Relaxed structures: Ga4VO8

In Ga4VO8, one Ga atom in 8 (4-fold site) was replaced by Si, Co or Sn. All runs used one cell of 26 atoms, in which the atoms and the lattice relaxed.

Ga4VO8 (C2/m), spin-polarized, relaxed in r2SCAN:
{"group": "C2/m", "cell": {"a": 12.229, "b": 3.027, "c": 9.443, "beta": 125.09}, "sites": [["Ga", "4i", 0.0398, 0.5, 0.7182], ["Ga", "4i", 0.24, 0, 0.6358], ["O", "4i", 0.057, 0.5, 0.9231], ["O", "4i", 0.1095, 0, 0.6907], ["O", "4i", 0.1449, 0.5, 0.4581], ["O", "4i", 0.1637, 0, 0.2162], ["V", "2a", 0, 0, 0]]}

Ga4VO8 (C2/m), spin-polarized, relaxed in PBEsol:
{"group": "C2/m", "cell": {"a": 12.278, "b": 3.028, "c": 9.436, "beta": 125.02}, "sites": [["Ga", "4i", 0.0387, 0.5, 0.7173], ["Ga", "4i", 0.2402, 0, 0.6367], ["O", "4i", 0.055, 0.5, 0.9226], ["O", "4i", 0.1094, 0, 0.6911], ["O", "4i", 0.1455, 0.5, 0.4588], ["O", "4i", 0.1638, 0, 0.215], ["V", "2a", 0, 0, 0]]}

Ga4VO8 (C2/m), spin-polarized, relaxed in r2SCAN+rVV10:
{"group": "C2/m", "cell": {"a": 12.165, "b": 3.023, "c": 9.431, "beta": 125.16}, "sites": [["Ga", "4i", 0.0411, 0.5, 0.7198], ["Ga", "4i", 0.2398, 0, 0.635], ["O", "4i", 0.059, 0.5, 0.9252], ["O", "4i", 0.1102, 0, 0.6912], ["O", "4i", 0.1443, 0.5, 0.4577], ["O", "4i", 0.1632, 0, 0.2172], ["V", "2a", 0, 0, 0]]}

Si substituting for Ga (4-fold site) in Ga4VO8 (C2/m), 1 in 8, spin-polarized, relaxed in r2SCAN:
26
Lattice="-0.0011 -5.9613 -0.0008 6.0953 -1.4891 0.003 0.7324 1.4915 7.8243" pbc="T T T"
V 0.016 -2.912 0.019
V 6.09 -1.555 0.004
O 4.912 -2.992 0.636
O 4.906 -5.948 0.79
O 0.976 -2.96 1.709
O 0.851 -0.026 1.712
Si 4.173 -5.956 2.23
Ga 4.124 -2.979 2.264
O 3.229 -4.609 2.416
O 3.244 -1.347 2.429
Ga 1.207 -4.485 2.799
Ga 1.215 -1.48 2.857
O 5.296 -5.946 3.46
O 5.391 -2.989 3.614
O 1.425 -3 4.205
O 1.392 0.021 4.203
Ga 5.597 -4.45 5.024
Ga 5.584 -1.512 5.013
O 3.678 -1.505 5.347
O 3.695 -4.454 5.358
Ga 2.655 -2.985 5.638
Ga 2.695 0.007 5.556
O 5.955 -5.969 6.07
O 5.993 -2.972 6.128
O 1.804 -2.989 7.244
O 1.912 0.013 7.195

Si substituting for Ga (4-fold site) in Ga4VO8 (C2/m), 1 in 8, spin-polarized, relaxed in PBEsol:
26
Lattice="0.0008 -5.9558 0.0014 6.1235 -1.4897 -0.0062 0.7227 1.4869 7.8092" pbc="T T T"
V 0.014 -2.955 0.017
V 6.116 -1.511 -0.004
O 4.949 -2.987 0.593
O 4.922 -5.945 0.785
O 0.957 -2.967 1.691
O 0.848 -0.013 1.698
Si 4.185 -5.951 2.234
Ga 4.16 -2.973 2.219
O 3.238 -4.596 2.406
O 3.246 -1.352 2.414
Ga 1.221 -4.479 2.806
Ga 1.211 -1.479 2.844
O 5.318 -5.941 3.465
O 5.412 -2.985 3.599
O 1.424 -2.998 4.186
O 1.387 0.017 4.203
Ga 5.607 -4.457 4.987
Ga 5.605 -1.515 5.01
O 3.705 -4.465 5.344
O 3.696 -1.498 5.337
Ga 2.674 -2.986 5.609
Ga 2.686 0.001 5.579
O 5.984 -5.955 6.071
O 6.008 -2.994 6.124
O 1.838 -2.989 7.222
O 1.875 0.003 7.207

Si substituting for Ga (4-fold site) in Ga4VO8 (C2/m), 1 in 8, spin-polarized, relaxed in r2SCAN+rVV10:
26
Lattice="-0.001 -5.9546 0.0003 6.0611 -1.4875 -0.0073 0.7147 1.4884 7.8042" pbc="T T T"
V 0.016 -2.909 0.02
V 6.055 -1.554 -0.006
O 4.866 -2.991 0.61
O 4.865 -5.941 0.768
O 0.963 -2.957 1.708
O 0.831 -0.027 1.713
Si 4.139 -5.949 2.211
Ga 4.086 -2.975 2.24
O 3.196 -4.603 2.402
O 3.212 -1.345 2.414
Ga 1.195 -4.48 2.796
Ga 1.202 -1.479 2.853
O 5.259 -5.938 3.443
O 5.349 -2.987 3.591
O 1.415 -2.998 4.196
O 1.381 0.021 4.195
Ga 5.561 -4.447 4.995
Ga 5.548 -1.511 4.984
O 3.67 -4.45 5.341
O 3.653 -1.504 5.328
Ga 2.636 -2.983 5.632
Ga 2.675 0.006 5.552
O 5.921 -5.963 6.043
O 5.962 -2.97 6.096
O 1.795 -2.987 7.24
O 1.905 0.012 7.193

Co substituting for Ga (4-fold site) in Ga4VO8 (C2/m), 1 in 8, spin-polarized, relaxed in r2SCAN:
26
Lattice="-0.0148 -6.0625 0.011 6.1212 -1.5005 -0.0153 0.7125 1.5033 7.7117" pbc="T T T"
V 6.047 -4.714 0.016
O 4.959 -5.915 0.559
O 5.026 -3.091 0.559
O 0.77 -3.027 1.658
O 0.762 0.038 1.657
Co 4.096 -6.074 2.226
Ga 4.077 -3.039 2.155
O 3.05 -1.556 2.339
O 3.046 -4.509 2.388
Ga 1.207 -4.531 2.831
Ga 1.213 -1.509 2.793
O 5.412 -3.008 3.51
O 5.459 -6.038 3.598
O 1.408 -3.003 4.196
O 1.433 -0.002 4.176
Ga 5.614 -4.525 4.88
Ga 5.642 -1.489 4.88
O 3.753 -1.497 5.338
O 3.725 -4.524 5.36
Ga 2.733 -3 5.513
Ga 2.745 0.014 5.516
O 6.024 -3.006 6.026
O 6.002 -6.023 6.091
O 1.835 -3.016 7.124
O 1.847 -0.05 7.115
V 0.767 1.349 7.688

Co substituting for Ga (4-fold site) in Ga4VO8 (C2/m), 1 in 8, spin-polarized, relaxed in PBEsol:
26
Lattice="0.0002 -6.011 0 6.1598 -1.503 0.0078 0.7455 1.5027 7.7392" pbc="T T T"
V 6.136 -4.481 0.012
V 6.147 -1.535 0.009
O 5.127 -6.004 0.539
O 5.022 -3.014 0.619
O 0.815 -2.995 1.654
O 0.804 -0.008 1.657
Co 4.219 -6.006 2.167
Ga 4.115 -3.01 2.239
O 3.105 -4.512 2.393
O 3.121 -1.498 2.387
Ga 1.239 -4.509 2.811
Ga 1.26 -1.5 2.815
O 5.502 -6.007 3.593
O 5.468 -3.009 3.559
O 1.441 -2.997 4.202
O 1.44 -0.008 4.187
Ga 5.674 -4.511 4.923
Ga 5.669 -1.5 4.904
O 3.777 -4.501 5.386
O 3.776 -1.51 5.377
Ga 2.762 -0.001 5.513
Ga 2.741 -3.005 5.562
O 6.063 -6.024 6.103
O 6.07 -2.993 6.082
O 1.867 0 7.129
O 1.826 -3.007 7.158

Co substituting for Ga (4-fold site) in Ga4VO8 (C2/m), 1 in 8, spin-polarized, relaxed in r2SCAN+rVV10:
26
Lattice="-0.0156 -6.052 0.0108 6.0939 -1.497 -0.0243 0.6983 1.5011 7.6933" pbc="T T T"
V 6.02 -4.706 0.006
O 4.927 -5.91 0.54
O 4.992 -3.087 0.537
O 0.755 -3.02 1.66
O 0.748 0.038 1.659
Ga 4.052 -3.035 2.134
Co 4.071 -6.066 2.205
O 3.028 -1.553 2.325
O 3.025 -4.504 2.372
Ga 1.195 -4.522 2.827
Ga 1.199 -1.504 2.792
O 5.379 -3 3.492
O 5.425 -6.026 3.579
O 1.399 -2.996 4.187
O 1.424 -0.001 4.168
Ga 5.582 -4.514 4.856
Ga 5.611 -1.482 4.856
O 3.703 -4.514 5.339
O 3.734 -1.493 5.323
Ga 2.716 -2.992 5.506
Ga 2.729 0.015 5.509
O 5.997 -2.997 5.998
O 5.974 -6.008 6.062
O 1.829 -3.011 7.118
O 1.84 -0.054 7.111
V 0.752 1.347 7.671

Sn substituting for Ga (4-fold site) in Ga4VO8 (C2/m), 1 in 8, spin-polarized, relaxed in r2SCAN:
26
Lattice="0.0013 -6.1342 0.0012 6.1259 -1.5348 -0.0216 0.704 1.5318 7.8487" pbc="T T T"
O 4.98 -6.147 0.443
O 5.053 -3.054 0.587
O 0.751 -3.094 1.773
O 0.856 0.021 1.755
Sn 4.094 -6.141 2.142
Ga 4.183 -3.061 2.176
O 3.078 -4.511 2.415
O 3.048 -1.625 2.402
Ga 1.172 -4.59 2.901
Ga 1.119 -1.546 2.87
O 5.403 -6.151 3.63
O 5.397 -3.051 3.595
O 1.428 0.002 4.249
O 1.388 -3.07 4.266
Ga 5.631 -1.546 5.046
Ga 5.631 -4.595 5.074
O 3.707 -4.603 5.372
O 3.707 -1.534 5.37
Ga 2.718 -3.067 5.611
Ga 2.724 -0.003 5.622
O 6.012 -6.147 6.104
O 6.003 -3.061 6.113
O 1.877 -3.066 7.233
O 1.858 -0.007 7.233
V 0.784 -4.615 7.826
V 0.781 -1.525 7.832

Sn substituting for Ga (4-fold site) in Ga4VO8 (C2/m), 1 in 8, spin-polarized, relaxed in PBEsol:
26
Lattice="0.0012 -6.1202 0.0012 6.1651 -1.5313 -0.0164 0.7152 1.5284 7.8422" pbc="T T T"
O 5.032 -6.133 0.41
O 5.093 -3.047 0.581
O 0.835 0.023 1.739
O 0.747 -3.087 1.755
Sn 4.146 -6.128 2.142
Ga 4.214 -3.053 2.176
O 3.087 -4.499 2.399
O 3.057 -1.622 2.389
Ga 1.189 -4.581 2.907
Ga 1.132 -1.54 2.876
O 5.437 -3.047 3.605
O 5.459 -6.132 3.658
O 1.439 -0.002 4.235
O 1.401 -3.058 4.26
Ga 5.669 -4.586 5.08
Ga 5.669 -1.542 5.052
O 3.735 -4.593 5.375
O 3.739 -1.53 5.38
Ga 2.737 -3.059 5.604
Ga 2.738 -0.004 5.612
O 6.068 -6.135 6.127
O 6.056 -3.052 6.13
O 1.88 -3.06 7.227
O 1.855 -0.007 7.222
V 0.8 -4.601 7.831
V 0.798 -1.527 7.836

Sn substituting for Ga (4-fold site) in Ga4VO8 (C2/m), 1 in 8, spin-polarized, relaxed in r2SCAN+rVV10:
26
Lattice="0.0015 -6.1256 0.0015 6.0834 -1.5329 -0.0448 0.6692 1.5293 7.8279" pbc="T T T"
O 4.922 -6.138 0.39
O 4.992 -3.05 0.543
O 0.712 -3.091 1.776
O 0.822 0.022 1.757
Sn 4.047 -6.132 2.095
Ga 4.138 -3.057 2.137
O 3.038 -4.504 2.392
O 3.009 -1.623 2.38
Ga 1.15 -4.584 2.901
Ga 1.099 -1.544 2.869
O 5.341 -6.143 3.598
O 5.338 -3.048 3.566
O 1.408 0.001 4.237
O 1.369 -3.065 4.255
Ga 5.577 -4.589 5.029
Ga 5.577 -1.545 5
O 3.671 -4.596 5.359
O 3.669 -1.533 5.353
Ga 2.688 -3.063 5.609
Ga 2.694 -0.004 5.619
O 5.969 -6.139 6.056
O 5.96 -3.056 6.067
O 1.859 -3.061 7.234
O 1.846 -0.007 7.235
V 0.749 -4.609 7.804
V 0.746 -1.522 7.81
